Relaxed point defects in Ba2AuZn3 (Cm)

Each is one defect in a periodic cell, named by the atoms that it adds and removes. Nearby atoms may have rearranged, and its site needn't be the most stable one. Unless it was free, the lattice is the bulk crystal's, which may come from another functional.

One Zn vacancy (Au8Ba16Zn23), relaxed in r2SCAN:
47
Lattice="-0.4165 0 -11.1882 -5.4282 9.8508 5.765 0.8329 19.7016 22.3765" pbc="T T T"
Zn -2.477 4.925 -4.065
Ba -1.125 2.475 -1.69
Ba -1.354 7.541 -1.615
Au -4.533 12.514 -0.289
Zn -1.376 4.944 0.515
Zn -1.192 9.851 0.741
Zn -2.303 7.328 1.582
Zn -2.303 12.374 1.582
Ba -4.451 9.851 1.785
Ba -4.508 14.874 1.925
Ba -1.016 4.882 3.932
Ba -0.888 9.851 3.93
Zn -3.127 7.393 4.242
Zn -3.127 12.309 4.242
Au -4.157 9.851 5.166
Au -4.229 14.823 5.219
Zn -1.131 7.377 6.12
Zn -1.131 12.325 6.12
Zn -2.041 9.851 6.925
Zn -2.061 14.777 7.124
Ba -4.273 12.334 7.443
Ba -4.324 17.203 7.49
Ba -0.709 17.227 9.498
Ba -0.938 12.161 9.573
Zn -2.93 14.784 9.849
Zn -2.884 19.702 9.844
Au -3.968 17.252 10.795
Au -3.968 22.151 10.795
Zn -0.96 14.758 11.703
Zn -0.867 19.702 11.72
Zn -1.794 17.254 12.643
Zn -1.794 22.149 12.643
Ba -3.992 19.702 13.055
Ba -4.092 24.529 13.113
Ba -0.6 14.819 15.12
Ba -0.455 19.702 15.167
Zn -2.814 17.298 15.506
Zn -2.814 22.106 15.506
Au -3.829 19.702 16.417
Au -3.813 24.58 16.407
Zn -0.792 17.251 17.351
Zn -0.792 22.153 17.351
Zn -1.667 19.702 18.294
Ba -3.857 27.069 18.631
Ba -3.907 22.2 18.678
Zn -2.514 24.619 21.037
Au -3.7 26.889 22.088
